Relaxed structures from a DFT study of interstitial Mg at the threading edge (a-type) dislocation in GaN (P63mc)

They can include metastable forms and reference structures, such as a clean host or a free molecule. Learned potentials proposed many of the starting structures, and made any amorphous part.

The defect in the dipole's cell (Ga340MgN340, charge -1, net moment 1 μB), relaxed in r2SCAN:
681
Lattice="27.1075 0 -0.0001 1.6682 27.6389 -0.0003 0 0 10.3674" pbc="T T T"
Ga 19.432 0.156 0.006
Ga 16.046 0.328 0.012
Ga 12.648 0.544 0.009
Ga 2.515 0.554 -0.001
Ga 5.909 0.711 0.003
Ga 9.266 0.711 0.006
Ga 17.814 2.938 0.005
Ga 21.12 2.882 0.002
Ga 0.711 3.097 -0.001
Ga 14.459 3.101 0.006
Ga 4.133 3.298 0.001
Ga 11.052 3.316 0.005
Ga 7.596 3.476 0.005
Ga 19.516 5.636 0.002
Ga 22.759 5.626 0
Ga 16.261 5.726 0.001
Ga 18.037 8.445 0.005
Ga 21.156 8.386 0.003
Ga 24.285 8.41 0.001
Ga 27.395 8.521 0
Ga 14.954 8.581 0.005
Ga 3.327 8.726 0
Ga 11.944 8.786 0.003
Ga 19.64 11.202 0.005
Ga 22.704 11.171 0.001
Ga 16.61 11.336 0.006
Ga 13.618 11.531 0.003
Ga 21.18 13.955 0.002
Ga 18.175 14.093 0.006
Ga 15.191 14.291 0.005
Ga 12.214 14.508 0.004
Ga 9.177 14.631 0
Ga 19.729 16.831 0.005
Ga 16.762 17.049 0.008
Ga 13.766 17.243 0.008
Ga 7.645 17.405 0
Ga 10.722 17.372 0.005
Ga 21.279 19.599 0.04
Ga 18.403 19.785 0.013
Ga 15.391 19.978 0.013
Ga 12.314 20.11 0.009
Ga 9.2 20.171 0.004
Ga 17.267 22.644 0.006
Ga 14.047 22.807 0.009
Ga 7.616 22.917 -0.001
Ga 10.832 22.902 0.005
Ga 22.761 24.98 0.007
Ga 19.289 25.175 0.018
Ga 15.887 25.42 0.011
Ga 9.244 25.647 0.003
Ga 12.547 25.583 0.007
Ga 20.519 22.304 0.066
N 24.155 19.465 1.835
N 27.4 8.529 1.947
N 3.333 8.744 1.94
N 11.932 8.808 1.942
N 6.16 9.153 1.894
N 9.116 9.195 1.89
N 19.645 11.211 1.947
N 22.703 11.177 1.942
N 25.755 11.26 1.939
N 16.616 11.352 1.949
N 1.655 11.46 1.937
N 13.624 11.552 1.945
N 4.587 11.777 1.925
N 10.691 11.828 1.927
N 7.634 11.924 1.921
N 21.185 13.961 1.935
N 24.213 13.985 1.927
N 18.184 14.107 1.945
N 27.208 14.176 1.928
N 15.202 14.311 1.947
N 3.061 14.461 1.931
N 12.226 14.529 1.941
N 6.099 14.626 1.932
N 9.18 14.646 1.936
N 22.705 16.684 1.909
N 19.732 16.836 1.936
N 25.685 16.859 1.905
N 16.766 17.07 1.949
N 1.528 17.172 1.926
N 4.563 17.346 1.934
N 13.771 17.262 1.949
N 7.642 17.414 1.941
N 10.725 17.385 1.945
N 18.393 19.812 1.947
N 27.041 19.885 1.912
N 2.98 20.061 1.929
N 6.078 20.156 1.941
N 9.199 20.176 1.948
N 25.179 22.549 1.853
N 28.336 22.723 1.915
N 4.413 22.846 1.941
N 19.438 0.135 1.977
N 22.789 0.143 1.968
N 16.037 0.314 1.977
N 26.214 0.331 1.96
N 2.517 0.525 1.962
N 12.642 0.52 1.974
N 5.908 0.692 1.971
N 9.261 0.694 1.975
N 17.815 2.92 1.971
N 21.121 2.867 1.966
N 24.439 2.913 1.964
N 0.713 3.067 1.963
N 14.454 3.08 1.972
N 4.133 3.266 1.969
N 11.048 3.287 1.975
N 7.593 3.468 1.985
N 19.514 5.629 1.963
N 22.76 5.617 1.961
N 16.255 5.719 1.966
N 26.032 5.687 1.961
N 2.256 5.846 1.964
N 12.942 5.889 1.97
N 5.677 6.117 1.976
N 9.526 6.165 1.978
N 21.156 8.389 1.953
N 24.288 8.413 1.95
N 18.035 8.453 1.955
N 14.947 8.595 1.954
N 21.318 19.562 1.952
N 15.38 19.994 1.953
N 12.309 20.119 1.952
N 20.458 22.437 1.992
N 17.228 22.653 1.956
N 14.029 22.806 1.961
N 7.619 22.911 1.952
N 10.825 22.898 1.958
N 22.792 24.955 1.982
N 19.258 25.195 1.983
N 26.307 25.24 1.953
N 2.6 25.441 1.95
N 15.869 25.405 1.973
N 5.939 25.585 1.958
N 9.24 25.633 1.964
N 12.537 25.57 1.968
Ga 19.459 1.992 2.598
Ga 22.78 1.999 2.593
Ga 16.1 2.149 2.602
Ga 26.161 2.164 2.592
Ga 2.462 2.356 2.596
Ga 12.71 2.355 2.603
Ga 5.893 2.545 2.601
Ga 9.293 2.549 2.604
Ga 21.132 4.712 2.596
Ga 17.865 4.765 2.598
Ga 24.408 4.756 2.593
Ga 0.625 4.898 2.594
Ga 14.558 4.914 2.599
Ga 4.021 5.095 2.6
Ga 11.174 5.121 2.603
Ga 7.588 5.326 2.64
Ga 19.576 7.472 2.598
Ga 22.729 7.459 2.596
Ga 25.882 7.525 2.595
Ga 16.441 7.56 2.6
Ga 1.899 7.666 2.596
Ga 13.347 7.71 2.6
Ga 4.931 7.876 2.598
Ga 10.343 7.919 2.598
Ga 21.164 10.227 2.597
Ga 24.252 10.249 2.594
Ga 18.09 10.293 2.6
Ga 15.055 10.44 2.599
Ga 27.319 10.366 2.593
Ga 3.226 10.58 2.59
Ga 12.061 10.647 2.594
Ga 6.145 10.945 2.591
Ga 9.143 10.978 2.591
Ga 19.647 13.043 2.597
Ga 22.702 13.004 2.591
Ga 25.757 13.088 2.587
Ga 16.636 13.195 2.599
Ga 1.659 13.295 2.586
Ga 13.649 13.396 2.596
Ga 4.621 13.589 2.59
Ga 10.677 13.637 2.596
Ga 7.645 13.721 2.593
Ga 21.177 15.776 2.594
Ga 24.228 15.795 2.582
Ga 18.19 15.944 2.601
Ga 27.238 15.999 2.578
Ga 15.215 16.157 2.599
Ga 3.091 16.287 2.584
Ga 6.119 16.442 2.591
Ga 12.22 16.355 2.598
Ga 9.179 16.463 2.595
Ga 22.688 18.463 2.575
Ga 25.705 18.648 2.563
Ga 19.785 18.664 2.603
Ga 16.837 18.914 2.603
Ga 1.512 19.005 2.573
Ga 13.815 19.097 2.601
Ga 4.553 19.172 2.585
Ga 7.644 19.241 2.592
Ga 10.743 19.213 2.597
Ga 24.234 21.146 2.567
Ga 18.745 21.629 2.603
Ga 26.869 21.717 2.568
Ga 15.588 21.82 2.602
Ga 2.857 21.887 2.576
Ga 12.406 21.95 2.597
Ga 6.032 21.986 2.586
Ga 9.22 22.007 2.592
Ga 20.889 24.193 2.623
Ga 24.637 24.3 2.578
Ga 17.499 24.456 2.608
Ga 28.067 24.533 2.572
Ga 14.165 24.633 2.599
Ga 4.305 24.674 2.582
Ga 7.601 24.745 2.59
Ga 10.876 24.732 2.595
Ga 22.775 26.849 2.593
Ga 19.359 27.017 2.608
Ga 26.213 27.066 2.586
Ga 15.962 27.231 2.604
Ga 2.523 27.266 2.588
Ga 5.912 27.423 2.591
Ga 12.587 27.408 2.599
Ga 9.253 27.477 2.596
Ga 7.65 8.44 2.72
Mg 21.601 21.208 3.125
N 23.681 21.301 4.305
N 19.579 7.469 4.546
N 22.729 7.459 4.544
N 25.877 7.525 4.54
N 16.45 7.553 4.545
N 1.882 7.66 4.535
N 13.369 7.695 4.539
N 4.9 7.854 4.526
N 10.381 7.891 4.526
N 7.655 8.151 4.514
N 21.164 10.215 4.539
N 24.256 10.239 4.536
N 18.085 10.276 4.542
N 15.048 10.417 4.541
N 27.325 10.354 4.533
N 3.236 10.563 4.529
N 12.053 10.624 4.534
N 6.162 10.901 4.509
N 9.13 10.937 4.507
N 19.639 13.02 4.535
N 22.706 12.99 4.529
N 25.767 13.079 4.525
N 16.619 13.166 4.539
N 1.675 13.28 4.526
N 13.63 13.369 4.538
N 4.639 13.564 4.521
N 10.661 13.612 4.527
N 7.647 13.698 4.52
N 21.169 15.755 4.522
N 24.224 15.8 4.511
N 18.169 15.908 4.536
N 27.238 15.999 4.515
N 15.193 16.125 4.541
N 3.102 16.268 4.523
N 12.202 16.332 4.537
N 6.123 16.427 4.527
N 9.172 16.447 4.532
N 22.634 18.499 4.491
N 19.739 18.621 4.527
N 25.64 18.695 4.489
N 16.8 18.876 4.541
N 1.495 18.991 4.514
N 13.796 19.077 4.545
N 4.547 19.163 4.529
N 7.638 19.232 4.536
N 10.732 19.201 4.542
N 26.728 21.704 4.519
N 2.817 21.886 4.532
N 6.019 21.988 4.541
N 9.212 22.009 4.547
N 24.621 24.317 4.542
N 28.053 24.54 4.537
N 4.297 24.689 4.545
N 19.456 2.017 4.563
N 22.786 2.023 4.559
N 16.101 2.171 4.565
N 26.163 2.194 4.554
N 2.462 2.389 4.558
N 12.708 2.386 4.567
N 5.893 2.568 4.57
N 9.29 2.572 4.573
N 21.134 4.725 4.554
N 17.867 4.78 4.557
N 24.409 4.774 4.552
N 0.621 4.922 4.552
N 14.564 4.931 4.559
N 4.016 5.123 4.562
N 11.178 5.145 4.566
N 7.589 5.337 4.597
N 18.695 21.598 4.55
N 15.568 21.817 4.558
N 12.396 21.949 4.553
N 20.967 24.165 4.587
N 17.507 24.479 4.573
N 10.872 24.747 4.557
N 14.163 24.653 4.563
N 7.597 24.759 4.552
N 22.775 26.882 4.568
N 19.369 27.025 4.574
N 26.212 27.095 4.552
N 2.521 27.294 4.551
N 15.96 27.263 4.567
N 5.912 27.447 4.557
N 12.583 27.434 4.565
N 9.251 27.497 4.562
Ga 24.04 19.574 5.119
Ga 24.951 22.486 5.119
Ga 19.428 0.155 5.189
Ga 22.783 0.165 5.183
Ga 16.048 0.324 5.196
Ga 26.207 0.359 5.182
Ga 12.648 0.544 5.194
Ga 2.514 0.554 5.184
Ga 5.908 0.711 5.187
Ga 9.265 0.711 5.19
Ga 17.813 2.938 5.189
Ga 21.12 2.881 5.186
Ga 24.438 2.935 5.183
Ga 0.71 3.096 5.183
Ga 14.459 3.1 5.19
Ga 4.132 3.298 5.185
Ga 11.051 3.316 5.189
Ga 7.596 3.476 5.189
Ga 19.516 5.636 5.186
Ga 22.759 5.626 5.184
Ga 16.261 5.726 5.185
Ga 26.027 5.7 5.181
Ga 2.248 5.86 5.177
Ga 12.952 5.896 5.18
Ga 5.68 6.141 5.174
Ga 9.527 6.195 5.175
Ga 18.037 8.445 5.189
Ga 21.156 8.386 5.187
Ga 24.285 8.41 5.185
Ga 27.395 8.521 5.184
Ga 14.954 8.58 5.189
Ga 3.326 8.727 5.184
Ga 11.944 8.786 5.186
Ga 6.195 9.098 5.165
Ga 9.091 9.141 5.163
Ga 19.64 11.202 5.189
Ga 22.703 11.172 5.186
Ga 16.609 11.335 5.19
Ga 25.759 11.255 5.182
Ga 1.663 11.447 5.18
Ga 13.618 11.53 5.187
Ga 4.608 11.751 5.178
Ga 10.675 11.801 5.181
Ga 7.637 11.901 5.178
Ga 21.179 13.957 5.187
Ga 24.21 13.991 5.179
Ga 18.173 14.091 5.191
Ga 27.214 14.172 5.176
Ga 15.19 14.289 5.189
Ga 3.078 14.441 5.177
Ga 12.213 14.507 5.188
Ga 6.108 14.611 5.181
Ga 9.176 14.631 5.184
Ga 22.674 16.726 5.179
Ga 19.721 16.835 5.198
Ga 25.663 16.881 5.165
Ga 16.758 17.045 5.192
Ga 1.532 17.155 5.17
Ga 13.763 17.243 5.192
Ga 4.568 17.333 5.179
Ga 7.643 17.405 5.184
Ga 10.721 17.372 5.189
Ga 18.381 19.783 5.194
Ga 27.003 19.865 5.153
Ga 2.961 20.049 5.173
Ga 15.38 19.98 5.197
Ga 12.309 20.11 5.193
Ga 6.072 20.151 5.182
Ga 9.197 20.171 5.188
Ga 17.247 22.641 5.214
Ga 28.258 22.711 5.166
Ga 14.035 22.809 5.196
Ga 4.388 22.85 5.176
Ga 7.612 22.917 5.184
Ga 10.826 22.903 5.19
Ga 22.738 24.985 5.191
Ga 19.3 25.153 5.217
Ga 26.282 25.255 5.172
Ga 15.886 25.42 5.198
Ga 2.586 25.459 5.176
Ga 5.935 25.602 5.182
Ga 9.242 25.648 5.187
Ga 12.544 25.584 5.192
Ga 21.221 19.646 5.287
Ga 20.516 22.203 5.322
N 24.097 19.56 7.037
N 26.208 0.323 7.144
N 2.513 0.52 7.146
N 21.122 2.868 7.15
N 24.438 2.912 7.148
N 0.711 3.064 7.147
N 19.515 5.63 7.147
N 22.761 5.618 7.144
N 26.032 5.686 7.144
N 2.255 5.845 7.148
N 21.157 8.389 7.137
N 24.288 8.413 7.134
N 18.035 8.452 7.139
N 27.4 8.53 7.131
N 14.946 8.595 7.137
N 3.332 8.745 7.124
N 11.931 8.808 7.125
N 6.159 9.153 7.078
N 9.115 9.195 7.074
N 19.644 11.211 7.131
N 22.703 11.178 7.126
N 25.755 11.262 7.123
N 16.614 11.351 7.133
N 1.653 11.465 7.121
N 13.623 11.552 7.129
N 4.586 11.778 7.108
N 10.69 11.828 7.111
N 7.633 11.925 7.104
N 21.184 13.961 7.119
N 24.213 13.988 7.111
N 18.18 14.103 7.13
N 27.202 14.189 7.113
N 15.2 14.31 7.131
N 3.059 14.463 7.115
N 12.224 14.528 7.125
N 6.098 14.627 7.116
N 9.179 14.647 7.12
N 22.704 16.686 7.096
N 19.721 16.832 7.128
N 25.667 16.892 7.094
N 16.76 17.069 7.133
N 1.524 17.176 7.11
N 4.56 17.347 7.118
N 13.767 17.262 7.132
N 7.64 17.415 7.124
N 10.723 17.385 7.129
N 21.295 19.557 7.145
N 18.385 19.812 7.132
N 27.022 19.88 7.088
N 15.375 19.992 7.137
N 2.966 20.058 7.113
N 12.306 20.119 7.137
N 6.071 20.156 7.125
N 9.195 20.176 7.132
N 24.961 22.47 7.077
N 28.256 22.698 7.114
N 4.386 22.839 7.128
N 14.031 22.803 7.148
N 7.61 22.909 7.137
N 10.823 22.897 7.143
N 26.287 25.216 7.135
N 2.586 25.428 7.135
N 5.933 25.58 7.142
N 9.238 25.632 7.148
N 19.436 0.142 7.16
N 22.786 0.141 7.153
N 16.035 0.319 7.161
N 12.642 0.519 7.158
N 5.906 0.69 7.155
N 9.26 0.693 7.159
N 17.814 2.923 7.155
N 14.453 3.081 7.155
N 4.131 3.264 7.153
N 11.047 3.286 7.158
N 7.593 3.467 7.169
N 16.255 5.72 7.15
N 12.941 5.889 7.153
N 5.676 6.117 7.16
N 9.526 6.165 7.162
N 20.435 22.453 7.169
N 17.246 22.634 7.163
N 22.775 24.965 7.168
N 19.261 25.203 7.177
N 15.872 25.401 7.158
N 12.537 25.568 7.153
Ga 22.649 18.488 7.743
Ga 25.643 18.708 7.731
Ga 26.719 21.691 7.727
Ga 19.459 1.995 7.781
Ga 22.78 1.997 7.776
Ga 16.098 2.151 7.785
Ga 26.158 2.158 7.776
Ga 2.46 2.353 7.779
Ga 12.71 2.354 7.787
Ga 5.892 2.543 7.785
Ga 9.293 2.548 7.787
Ga 21.133 4.712 7.779
Ga 17.864 4.766 7.781
Ga 24.408 4.756 7.777
Ga 0.625 4.896 7.778
Ga 14.557 4.915 7.782
Ga 4.02 5.094 7.784
Ga 11.173 5.121 7.787
Ga 7.587 5.326 7.823
Ga 19.576 7.472 7.782
Ga 22.729 7.46 7.78
Ga 25.882 7.525 7.778
Ga 16.441 7.56 7.784
Ga 1.898 7.666 7.78
Ga 13.347 7.71 7.784
Ga 4.93 7.876 7.781
Ga 10.343 7.919 7.782
Ga 21.164 10.227 7.78
Ga 18.089 10.293 7.783
Ga 24.252 10.251 7.777
Ga 15.054 10.439 7.783
Ga 27.318 10.367 7.776
Ga 3.224 10.582 7.774
Ga 12.06 10.647 7.778
Ga 6.144 10.945 7.775
Ga 9.142 10.978 7.775
Ga 19.647 13.043 7.78
Ga 22.702 13.007 7.774
Ga 25.756 13.092 7.77
Ga 16.634 13.193 7.782
Ga 1.654 13.303 7.769
Ga 13.648 13.396 7.779
Ga 4.619 13.59 7.774
Ga 10.675 13.637 7.779
Ga 7.644 13.721 7.776
Ga 21.174 15.782 7.771
Ga 24.225 15.803 7.762
Ga 18.185 15.943 7.782
Ga 27.223 16.02 7.759
Ga 15.212 16.157 7.782
Ga 3.086 16.29 7.768
Ga 6.116 16.443 7.774
Ga 12.217 16.355 7.782
Ga 9.177 16.463 7.779
Ga 19.798 18.686 7.781
Ga 16.839 18.917 7.783
Ga 1.489 19.01 7.757
Ga 13.813 19.097 7.784
Ga 4.543 19.174 7.768
Ga 7.64 19.241 7.775
Ga 10.74 19.213 7.781
Ga 18.847 21.614 7.78
Ga 15.603 21.817 7.781
Ga 2.811 21.882 7.755
Ga 12.408 21.949 7.78
Ga 6.018 21.985 7.768
Ga 9.216 22.007 7.776
Ga 20.906 24.136 7.799
Ga 24.6 24.283 7.751
Ga 17.515 24.444 7.78
Ga 28.047 24.516 7.758
Ga 14.169 24.631 7.781
Ga 4.296 24.669 7.766
Ga 7.598 24.744 7.774
Ga 10.875 24.731 7.779
Ga 22.766 26.849 7.776
Ga 19.359 27.018 7.786
Ga 26.204 27.052 7.767
Ga 15.964 27.228 7.785
Ga 2.517 27.257 7.77
Ga 5.909 27.42 7.775
Ga 12.588 27.407 7.783
Ga 9.252 27.475 7.78
Ga 7.65 8.441 7.904
Ga 23.725 21.216 7.853
N 19.457 2.017 9.748
N 22.785 2.023 9.742
N 16.101 2.173 9.749
N 26.163 2.195 9.737
N 2.462 2.389 9.741
N 21.134 4.726 9.738
N 17.867 4.78 9.741
N 24.409 4.774 9.736
N 0.622 4.922 9.736
N 14.564 4.932 9.742
N 4.017 5.123 9.746
N 19.579 7.469 9.73
N 22.729 7.459 9.728
N 25.877 7.525 9.724
N 16.45 7.553 9.729
N 1.883 7.66 9.718
N 13.369 7.696 9.723
N 4.901 7.854 9.71
N 10.382 7.891 9.71
N 7.656 8.15 9.698
N 21.164 10.215 9.723
N 24.257 10.239 9.719
N 18.085 10.276 9.725
N 15.049 10.418 9.725
N 27.327 10.352 9.716
N 3.237 10.562 9.712
N 12.053 10.625 9.717
N 6.162 10.901 9.692
N 9.131 10.937 9.691
N 19.639 13.021 9.719
N 22.708 12.989 9.712
N 25.77 13.075 9.708
N 16.621 13.168 9.723
N 1.678 13.278 9.709
N 13.632 13.37 9.722
N 4.64 13.564 9.705
N 10.662 13.612 9.71
N 7.648 13.698 9.704
N 21.174 15.752 9.704
N 24.234 15.792 9.694
N 18.173 15.914 9.721
N 27.247 15.993 9.696
N 15.197 16.128 9.725
N 3.106 16.267 9.706
N 12.204 16.333 9.721
N 6.125 16.426 9.711
N 9.174 16.447 9.716
N 22.665 18.481 9.674
N 19.765 18.635 9.72
N 25.667 18.683 9.659
N 16.82 18.884 9.727
N 1.503 18.99 9.7
N 13.805 19.078 9.729
N 4.551 19.162 9.712
N 7.641 19.232 9.72
N 10.736 19.202 9.726
N 23.665 21.308 9.7
N 18.773 21.601 9.749
N 26.747 21.697 9.681
N 15.593 21.813 9.741
N 2.825 21.885 9.71
N 12.405 21.949 9.737
N 6.022 21.988 9.723
N 9.216 22.008 9.731
N 24.629 24.324 9.72
N 28.054 24.543 9.723
N 4.299 24.69 9.729
N 10.874 24.746 9.741
N 14.167 24.651 9.747
N 7.599 24.759 9.735
N 26.214 27.098 9.732
N 2.522 27.295 9.733
N 5.912 27.447 9.74
N 12.585 27.433 9.749
N 9.252 27.497 9.745
N 12.709 2.386 9.751
N 5.894 2.568 9.754
N 9.291 2.571 9.757
N 11.178 5.145 9.75
N 7.59 5.336 9.781
N 20.966 24.162 9.785
N 17.513 24.48 9.752
N 22.774 26.877 9.754
N 19.371 27.034 9.757
N 15.962 27.262 9.751
Ga 6.196 9.098 10.349
Ga 9.092 9.141 10.346
Ga 25.675 16.875 10.338
Ga 24.082 19.552 10.289
Ga 27.013 19.867 10.33
Ga 25.013 22.494 10.277
Ga 28.269 22.709 10.327
Ga 22.784 0.165 10.364
Ga 26.209 0.361 10.364
Ga 24.438 2.935 10.366
Ga 26.027 5.699 10.364
Ga 2.248 5.86 10.361
Ga 12.952 5.897 10.364
Ga 5.68 6.141 10.357
Ga 9.527 6.195 10.358
Ga 25.76 11.252 10.366
Ga 1.664 11.445 10.363
Ga 4.609 11.75 10.361
Ga 10.676 11.801 10.365
Ga 7.638 11.901 10.361
Ga 24.214 13.985 10.362
Ga 27.218 14.168 10.357
Ga 3.079 14.44 10.361
Ga 6.109 14.611 10.364
Ga 22.686 16.709 10.355
Ga 1.536 17.154 10.352
Ga 4.57 17.333 10.362
Ga 2.967 20.05 10.354
Ga 6.075 20.152 10.364
Ga 4.393 22.85 10.356
Ga 26.286 25.262 10.355
Ga 2.588 25.461 10.358
Ga 5.937 25.602 10.365
